Relaxed surfaces of Ge2VO6 (C2/c)

Miller indices refer to the conventional cell with roughly a = 10.1 Å, b = 8.9 Å, c = 5.6 Å, beta = 110.5°. A slab's termination, or an adsorbate's site, needn't be the most stable one. Unless it was free, the lattice is the bulk crystal's, which may come from another functional.

A (110) slab (8 Ge, 24 O and 4 V atoms, net moment 4 μB), relaxed in r2SCAN with the first 18 atoms held:
36
Lattice="5.5153 0 0 1.7432 6.4091 0 0 0 26.8805" pbc="T T F"
O 1.75 0.679 10.944
Ge 5.774 1.553 10.981
O 3.59 3.398 11.079
O 4.508 0.403 11.235
Ge 3.017 0.489 12.107
O 5.779 2.724 12.317
V 4.136 3.637 12.795
O 4.683 5.363 12.938
O 3.022 1.887 13.201
O 2.494 4.165 13.679
O 0.832 0.689 13.943
V 1.379 2.416 14.086
O 5.251 3.328 14.564
Ge 2.499 5.564 14.774
O 6.523 5.649 15.645
O 1.926 2.655 15.802
Ge 5.256 4.499 15.9
O 3.765 5.374 15.936
O 5.818 3.632 7.166
O 4.763 0.304 7.497
V 4.982 2.087 7.841
Ge 6.105 5.086 8.168
O 3.434 2.808 8.263
O 4.609 5.303 9.062
O 5.831 2.246 9.393
O 1.842 4.861 9.371
Ge 3.395 4.11 9.475
Ge 2.121 1.942 17.406
O 3.673 1.191 17.509
O 5.2 3.806 17.488
O 0.907 0.75 17.818
O 2.081 3.244 18.617
Ge 4.925 0.966 18.713
V 6.049 3.965 19.04
O 6.268 5.748 19.383
O 5.213 2.42 19.714

A (110) slab with OH added as an adsorbate (8 Ge, 1 H, 25 O and 4 V atoms, net moment 3 μB), relaxed in r2SCAN with the first 27 atoms held:
38
Lattice="5.5153 0 0 1.7432 6.4091 0 0 0 26.8805" pbc="T T F"
O 5.818 3.632 5.916
O 4.763 0.304 6.247
V 4.982 2.087 6.591
Ge 6.105 5.086 6.918
O 3.434 2.808 7.013
O 4.609 5.303 7.812
O 5.831 2.246 8.143
O 1.842 4.861 8.121
Ge 3.395 4.11 8.225
O 1.75 0.679 9.694
Ge 5.774 1.553 9.731
O 3.59 3.398 9.829
O 4.508 0.403 9.985
Ge 3.017 0.489 10.857
O 5.779 2.724 11.067
V 4.136 3.637 11.545
O 4.683 5.363 11.688
O 3.022 1.887 11.951
O 2.494 4.165 12.429
O 0.832 0.689 12.693
V 1.379 2.416 12.836
O 5.251 3.328 13.314
Ge 2.499 5.564 13.524
O 6.523 5.649 14.395
O 1.926 2.655 14.552
Ge 5.256 4.499 14.65
O 3.765 5.374 14.686
O 3.766 1.236 16.099
Ge 2.289 2.135 16.177
O 5.367 3.878 16.295
O 1.019 1.211 16.926
O 2.499 3.682 16.998
Ge 4.875 1.176 17.463
V 6.502 4.297 17.632
O 6.585 5.942 18.07
O 4.057 1.989 18.751
O 6.13 3.491 18.953
H 4.618 2.66 19.173

A (110) slab with OH added as an adsorbate (8 Ge, 1 H, 25 O and 4 V atoms, net moment 3 μB), relaxed in r2SCAN with the first 27 atoms held:
38
Lattice="5.5153 0 0 1.7432 6.4091 0 0 0 26.8805" pbc="T T F"
O 5.818 3.632 5.916
O 4.763 0.304 6.247
V 4.982 2.087 6.591
Ge 6.105 5.086 6.918
O 3.434 2.808 7.013
O 4.609 5.303 7.812
O 5.831 2.246 8.143
O 1.842 4.861 8.121
Ge 3.395 4.11 8.225
O 1.75 0.679 9.694
Ge 5.774 1.553 9.731
O 3.59 3.398 9.829
O 4.508 0.403 9.985
Ge 3.017 0.489 10.857
O 5.779 2.724 11.067
V 4.136 3.637 11.545
O 4.683 5.363 11.688
O 3.022 1.887 11.951
O 2.494 4.165 12.429
O 0.832 0.689 12.693
V 1.379 2.416 12.836
O 5.251 3.328 13.314
Ge 2.499 5.564 13.524
O 6.523 5.649 14.395
O 1.926 2.655 14.552
Ge 5.256 4.499 14.65
O 3.765 5.374 14.686
O 0.342 1.189 16.075
Ge 1.949 1.816 16.108
O 5.255 3.873 16.286
O 3.224 0.676 16.37
Ge 4.693 0.829 17.314
O 2.054 2.898 17.492
V 6.294 4.102 17.705
O 7.033 5.636 17.703
O 4.469 1.493 18.875
H 4.643 2.447 19.006
O 5.427 3.915 19.031

A (110) slab with OH added as an adsorbate (8 Ge, 1 H, 25 O and 4 V atoms, net moment 3 μB), relaxed in r2SCAN with the first 27 atoms held:
38
Lattice="5.5153 0 0 1.7432 6.4091 0 0 0 26.8805" pbc="T T F"
O 5.818 3.632 5.916
O 4.763 0.304 6.247
V 4.982 2.087 6.591
Ge 6.105 5.086 6.918
O 3.434 2.808 7.013
O 4.609 5.303 7.812
O 5.831 2.246 8.143
O 1.842 4.861 8.121
Ge 3.395 4.11 8.225
O 1.75 0.679 9.694
Ge 5.774 1.553 9.731
O 3.59 3.398 9.829
O 4.508 0.403 9.985
Ge 3.017 0.489 10.857
O 5.779 2.724 11.067
V 4.136 3.637 11.545
O 4.683 5.363 11.688
O 3.022 1.887 11.951
O 2.494 4.165 12.429
O 0.832 0.689 12.693
V 1.379 2.416 12.836
O 5.251 3.328 13.314
Ge 2.499 5.564 13.524
O 6.523 5.649 14.395
O 1.926 2.655 14.552
Ge 5.256 4.499 14.65
O 3.765 5.374 14.686
O 3.686 1.167 16.054
Ge 2.146 1.923 16.118
O 5.245 3.745 16.234
O 0.959 0.692 16.39
Ge 4.953 0.888 17.215
O 2.075 3.158 17.414
V 6.065 3.894 17.848
O 6.393 5.631 17.757
O 5.145 2.23 18.295
O 5.83 4.101 19.611
H 5.42 3.315 19.994

A (110) slab with OH added as an adsorbate (8 Ge, 1 H, 25 O and 4 V atoms, net moment 3 μB), relaxed in r2SCAN with the first 27 atoms held:
38
Lattice="5.5153 0 0 1.7432 6.4091 0 0 0 26.8805" pbc="T T F"
O 5.818 3.632 5.916
O 4.763 0.304 6.247
V 4.982 2.087 6.591
Ge 6.105 5.086 6.918
O 3.434 2.808 7.013
O 4.609 5.303 7.812
O 5.831 2.246 8.143
O 1.842 4.861 8.121
Ge 3.395 4.11 8.225
O 1.75 0.679 9.694
Ge 5.774 1.553 9.731
O 3.59 3.398 9.829
O 4.508 0.403 9.985
Ge 3.017 0.489 10.857
O 5.779 2.724 11.067
V 4.136 3.637 11.545
O 4.683 5.363 11.688
O 3.022 1.887 11.951
O 2.494 4.165 12.429
O 0.832 0.689 12.693
V 1.379 2.416 12.836
O 5.251 3.328 13.314
Ge 2.499 5.564 13.524
O 6.523 5.649 14.395
O 1.926 2.655 14.552
Ge 5.256 4.499 14.65
O 3.765 5.374 14.686
O 0.583 0.915 15.917
Ge 2.021 1.861 16.115
O 5.129 3.777 16.238
O 3.294 0.702 16.36
Ge 4.858 0.675 17.091
H 2.3 5.183 17.228
O 1.959 2.917 17.516
O 6.959 5.436 17.603
V 5.764 3.486 17.894
O 4.984 1.927 18.299
O 5.322 4.343 19.138

A (110) slab (8 Ge, 24 O and 4 V atoms, net moment 2 μB), relaxed in r2SCAN with the first 27 atoms held:
36
Lattice="5.5153 0 0 1.7432 6.4091 0 0 0 26.8805" pbc="T T F"
O 5.818 3.632 5.916
O 4.763 0.304 6.247
V 4.982 2.087 6.591
Ge 6.105 5.086 6.918
O 3.434 2.808 7.013
O 4.609 5.303 7.812
O 5.831 2.246 8.143
O 1.842 4.861 8.121
Ge 3.395 4.11 8.225
O 1.75 0.679 9.694
Ge 5.774 1.553 9.731
O 3.59 3.398 9.829
O 4.508 0.403 9.985
Ge 3.017 0.489 10.857
O 5.779 2.724 11.067
V 4.136 3.637 11.545
O 4.683 5.363 11.688
O 3.022 1.887 11.951
O 2.494 4.165 12.429
O 0.832 0.689 12.693
V 1.379 2.416 12.836
O 5.251 3.328 13.314
Ge 2.499 5.564 13.524
O 6.523 5.649 14.395
O 1.926 2.655 14.552
Ge 5.256 4.499 14.65
O 3.765 5.374 14.686
O 3.707 1.152 16.189
Ge 2.186 1.979 16.16
O 5.302 3.818 16.252
O 0.931 0.888 16.682
O 2.287 3.38 17.24
Ge 4.892 1.054 17.525
V 6.273 4.133 17.708
O 6.4 5.796 18.193
O 5.577 3.212 18.824

A (110) slab (8 Ge, 24 O and 4 V atoms, net moment 4 μB), relaxed in HSE06+D4 with the first 27 atoms held:
36
Lattice="5.5153 0 0 1.7432 6.4091 0 0 0 26.8805" pbc="T T F"
O 5.818 3.632 5.916
O 4.763 0.304 6.247
V 4.982 2.087 6.591
Ge 6.105 5.086 6.918
O 3.434 2.808 7.013
O 4.609 5.303 7.812
O 5.831 2.246 8.143
O 1.842 4.861 8.121
Ge 3.395 4.11 8.225
O 1.75 0.679 9.694
Ge 5.774 1.553 9.731
O 3.59 3.398 9.829
O 4.508 0.403 9.985
Ge 3.017 0.489 10.857
O 5.779 2.724 11.067
V 4.136 3.637 11.545
O 4.683 5.363 11.688
O 3.022 1.887 11.951
O 2.494 4.165 12.429
O 0.832 0.689 12.693
V 1.379 2.416 12.836
O 5.251 3.328 13.314
Ge 2.499 5.564 13.524
O 6.523 5.649 14.395
O 1.926 2.655 14.552
Ge 5.256 4.499 14.65
O 3.765 5.374 14.686
Ge 2.134 1.944 16.147
O 3.685 1.199 16.247
O 5.212 3.806 16.227
O 0.921 0.755 16.551
O 2.084 3.248 17.347
Ge 4.94 0.96 17.439
V 6.059 3.962 17.767
O 6.276 5.741 18.103
O 5.23 2.418 18.429

A (110) slab with OH added as an adsorbate (8 Ge, 1 H, 25 O and 4 V atoms, net moment 3 μB), relaxed in HSE06+D4 with the first 27 atoms held:
38
Lattice="5.5153 0 0 1.7432 6.4091 0 0 0 26.8805" pbc="T T F"
O 5.818 3.632 5.916
O 4.763 0.304 6.247
V 4.982 2.087 6.591
Ge 6.105 5.086 6.918
O 3.434 2.808 7.013
O 4.609 5.303 7.812
O 5.831 2.246 8.143
O 1.842 4.861 8.121
Ge 3.395 4.11 8.225
O 1.75 0.679 9.694
Ge 5.774 1.553 9.731
O 3.59 3.398 9.829
O 4.508 0.403 9.985
Ge 3.017 0.489 10.857
O 5.779 2.724 11.067
V 4.136 3.637 11.545
O 4.683 5.363 11.688
O 3.022 1.887 11.951
O 2.494 4.165 12.429
O 0.832 0.689 12.693
V 1.379 2.416 12.836
O 5.251 3.328 13.314
Ge 2.499 5.564 13.524
O 6.523 5.649 14.395
O 1.926 2.655 14.552
Ge 5.256 4.499 14.65
O 3.765 5.374 14.686
O 3.787 1.254 16.072
Ge 2.306 2.134 16.163
O 5.383 3.875 16.285
O 1.037 1.215 16.906
O 2.499 3.668 16.997
Ge 4.896 1.168 17.426
V 6.511 4.292 17.611
O 6.597 5.932 18.008
O 4.098 1.973 18.726
O 6.133 3.52 18.929
H 4.654 2.644 19.146

A (100) slab (12 Ge, 36 O and 6 V atoms, net moment 6 μB), relaxed in r2SCAN with the first 24 atoms held:
54
Lattice="5.5153 0 0 0 8.8079 0 0 0 28.2851" pbc="T T F"
O 0.75 0.609 11.692
O 3.508 8.199 11.692
O 4.508 4.203 11.936
O 1.75 4.604 11.936
O 2.94 1.971 12.054
O 0.183 6.837 12.054
Ge 3.017 3.629 12.597
Ge 0.259 5.179 12.597
Ge 0.755 0.775 13.461
Ge 3.513 8.033 13.461
O 0.832 2.433 14.004
O 3.59 6.375 14.004
O 4.78 0.201 14.121
O 2.022 8.607 14.121
O 3.022 3.795 14.366
O 0.264 5.013 14.366
V 1.379 3.515 15.357
V 4.136 5.292 15.357
O 5.251 3.795 16.349
O 2.494 5.013 16.349
O 3.493 0.201 16.593
O 0.736 8.607 16.593
O 1.926 2.433 16.71
O 4.683 6.375 16.71
O 4.744 0.475 6.969
O 1.986 8.333 6.969
O 2.492 2.255 7.173
O 5.25 6.553 7.173
Ge 3.138 0.689 7.622
Ge 0.38 8.118 7.622
O 0.24 3.986 8.107
O 2.998 4.822 8.107
Ge 1.904 3.465 8.308
Ge 4.662 5.343 8.308
O 3.359 0.421 9.37
O 0.601 8.387 9.37
O 1.835 2.578 9.802
O 4.592 6.229 9.802
V 2.236 1.064 10.685
V 4.993 7.743 10.685
Ge 2.003 0.788 17.209
Ge 4.761 8.02 17.209
Ge 5.226 3.591 18.15
Ge 2.469 5.217 18.15
O 3.783 4.296 18.808
O 1.025 4.512 18.808
O 5.216 1.989 18.858
O 2.459 6.819 18.858
O 1.997 0.76 18.956
O 4.754 8.048 18.956
V 0.107 0.551 19.954
V 2.864 8.257 19.954
O 4.001 0.312 20.925
O 1.244 8.496 20.925

A (110) slab (8 Ge, 24 O and 4 V atoms, net moment 4 μB), relaxed in r2SCAN with the first 14 atoms held:
36
Lattice="5.5153 0 0 1.7432 6.4091 0 0 0 26.8805" pbc="T T F"
O 3.59 3.398 11.079
O 4.508 0.403 11.235
Ge 3.017 0.489 12.107
O 5.779 2.724 12.317
V 4.136 3.637 12.795
O 4.683 5.363 12.938
O 3.022 1.887 13.201
O 2.494 4.165 13.679
O 0.832 0.689 13.943
V 1.379 2.416 14.086
O 5.251 3.328 14.564
Ge 2.499 5.564 14.774
O 6.523 5.649 15.645
O 1.926 2.655 15.802
O 5.848 3.618 7.185
O 4.789 0.297 7.502
V 5.02 2.076 7.867
Ge 6.124 5.083 8.172
O 3.468 2.798 8.279
O 4.623 5.304 9.057
O 5.872 2.214 9.42
O 1.856 4.854 9.378
Ge 3.412 4.111 9.475
O 1.716 0.566 10.985
Ge 5.795 1.527 11.015
Ge 5.236 4.526 15.866
O 3.8 5.487 15.895
Ge 2.104 1.941 17.405
O 3.66 1.198 17.503
O 5.159 3.838 17.46
O 0.892 0.748 17.824
O 2.047 3.254 18.602
Ge 4.906 0.969 18.708
V 6.01 3.976 19.014
O 6.242 5.755 19.379
O 5.182 2.434 19.696

A (11-1) slab (12 Ge, 36 O and 6 V atoms, net moment 6 μB), relaxed in r2SCAN:
54
Lattice="6.642 0 0 -0.6455 7.4087 0 0 0 27.7949" pbc="T T F"
O 3.519 1.603 7.324
O 4.748 4.479 7.796
Ge 2.804 0.353 8.327
O 1.073 0.629 8.299
V 4.026 2.931 8.544
O 2.428 6.065 8.575
O 5.655 2.382 8.909
O 1.952 3.273 8.889
Ge 0.685 2.066 9.214
Ge 5.132 5.248 9.353
O 3.391 1.18 9.857
O 0.173 4.953 9.893
O 4.942 6.895 9.899
V 1.94 4.93 10.016
O 3.867 4.243 10.11
Ge 4.281 0.085 10.903
O 0.647 1.658 10.907
O 2.457 6.249 11.344
O 1.899 3.991 11.868
O 4.858 0.911 12.301
Ge 0.92 2.585 12.332
O 6.104 3.257 12.992
O 4.305 5.319 13.047
V 2.484 5.26 13.187
O 1.646 1.393 13.374
O 0.502 5.889 13.57
Ge 5.783 4.761 13.793
Ge 4.606 0.603 14.002
O 2.6 6.884 14.225
O 2.101 3.97 14.421
V 1.263 0.104 14.608
O 6.083 0.045 14.748
O 4.285 2.107 14.803
Ge 2.827 2.779 15.463
O 5.531 4.453 15.494
O 1.848 1.373 15.927
O 0.644 6.524 16.451
O 3.1 3.706 16.888
Ge 6.108 5.279 16.892
O 6.522 1.121 17.684
V 1.807 0.434 17.779
O 3.574 0.411 17.902
O 0.356 4.184 17.937
O 4.801 5.877 17.896
Ge 5.257 0.116 18.442
Ge 3.062 3.298 18.581
O 1.795 2.091 18.906
O 4.734 2.982 18.885
O 0.674 6.708 19.22
V 6.363 2.433 19.251
O 2.674 4.735 19.496
Ge 0.943 5.011 19.468
O 5.641 0.885 19.998
O 0.228 3.761 20.471
